Relaxed surfaces of USeV2O10 (P-1)

Miller indices refer to the conventional cell with roughly a = 6.8 Å, b = 7.2 Å, c = 9.4 Å, alpha = 101.0°, beta = 78.0°, gamma = 90.0°. A slab's termination, or an adsorbate's site, needn't be the most stable one. Unless it was free, the lattice is the bulk crystal's, which may come from another functional.

A (10-1) slab (100 O, 10 Se, 10 U and 20 V atoms), relaxed in r2SCAN+rVV10 with the first 56 atoms held:
140
Lattice="7.2073 0 0 -1.7938 12.4205 0 0 0 38.238" pbc="T T F"
O 1.767 0.626 14.587
O 3.016 2.906 14.646
O 1.77 11.044 14.601
O 5.406 11.06 14.579
O 5.373 0.695 14.695
O 0.548 2.913 14.655
U 5.385 2.986 14.716
V 3.568 11.468 15.048
V 0.025 11.305 15.085
Se 1.786 2.103 15.499
O 1.777 5.155 16.045
O 5.377 3.162 16.48
O 3.594 11.303 16.632
O -0.008 11.25 16.663
O 3.545 0.903 16.984
O -0.06 0.956 16.954
O 1.762 9.043 17.136
O 5.362 7.05 17.572
Se 5.353 10.102 18.117
V -0.093 0.9 18.531
V 3.571 0.738 18.568
U 1.754 9.22 18.901
O 1.766 11.511 18.921
O 1.733 1.146 19.037
O 5.369 1.161 19.015
O -0.616 9.293 18.962
O 4.123 9.299 18.97
O 5.372 11.579 19.03
O -0.03 2.708 19.201
O 3.541 2.692 19.223
O 1.744 4.695 19.209
O 5.351 4.763 19.317
O 0.525 6.982 19.276
O 2.993 6.975 19.268
U 5.362 7.055 19.337
V 1.796 2.953 19.707
V 5.339 3.116 19.67
Se 1.763 6.172 20.121
O 1.755 9.224 20.666
O 5.354 7.231 21.102
O 1.763 2.898 21.284
O 5.365 2.951 21.254
O -0.083 5.024 21.576
O 3.523 4.971 21.606
O 3.533 0.691 21.758
O 5.339 11.119 22.193
Se -0.083 1.75 22.739
V 3.548 4.807 23.19
V -0.116 4.969 23.153
U 3.525 0.868 23.523
O 3.537 3.159 23.543
O 1.155 0.941 23.583
O 5.894 0.947 23.592
O 5.347 5.23 23.637
O -0.064 3.227 23.651
O 1.71 5.214 23.659
O 1.732 5.072 7.647
O 5.43 5.12 7.603
O 1.762 1.152 8.031
O 3.665 11.433 8.379
Se 5.435 2.102 8.949
V 1.794 5.091 9.214
V 5.37 5.275 9.158
O 3.608 5.576 9.571
O 4.188 1.259 9.716
O 1.828 3.465 9.729
O -0.033 5.515 9.688
U 1.812 1.213 9.792
O 6.643 1.299 9.817
O 5.366 3.573 9.844
O 5.418 7.109 9.795
O 1.778 7.058 9.878
O -0.001 9.09 9.919
O 3.581 9.119 10.046
O -1.212 11.38 10.114
O 1.26 11.356 10.07
U 3.626 11.413 10.14
V 0.027 7.318 10.357
V 3.583 7.456 10.352
Se 0.034 10.52 10.899
O 1.852 1.179 11.559
O -0.025 7.233 11.931
O 3.64 7.229 11.927
O 3.587 11.569 11.905
O 1.788 9.257 12.35
O 5.361 9.348 12.311
O 1.767 5.011 12.514
O 5.39 2.973 12.95
Se 5.382 6.027 13.465
V 1.8 9.093 13.934
V 5.34 9.262 13.888
O -0.595 5.229 14.329
U 1.774 5.155 14.278
O 4.147 5.235 14.321
O 1.782 7.444 14.281
O 5.397 7.514 14.359
O -0.039 9.503 14.393
O 3.599 9.513 14.39
O -0.052 6.771 23.845
O 3.518 6.761 23.848
O 1.719 8.76 23.879
O 0.504 11.045 23.909
O 2.97 11.039 23.917
O 5.334 8.83 23.957
U 5.342 11.119 23.96
V 5.316 7.181 24.304
V 1.776 7.013 24.35
Se 1.735 10.248 24.773
O 3.52 0.881 25.288
O 5.349 11.263 25.724
O 1.756 6.926 25.927
O 5.328 7.017 25.888
O 3.529 4.705 26.333
O -0.066 9.041 26.307
O 3.477 9.045 26.311
O -0.149 2.675 26.679
Se -0.125 5.754 27.339
V 3.533 8.819 27.886
V -0.118 8.956 27.881
O 1.121 4.895 28.124
U 3.49 4.861 28.098
O 5.856 4.918 28.168
O 3.535 7.156 28.193
O -0.09 7.184 28.319
O 3.544 0.281 28.394
U -0.109 2.641 28.446
O 2.267 2.555 28.421
O 1.698 9.166 28.443
O 5.339 9.216 28.36
O 7.082 0.388 28.509
O 4.722 2.595 28.522
O -0.058 10.759 28.55
O 3.508 10.699 28.667
V 5.322 11.184 29.024
V 1.746 11 29.08
Se 3.475 1.752 29.289
O 3.451 4.841 29.859
O -0.059 2.702 30.207
O 1.686 11.154 30.635
O 5.384 11.203 30.591
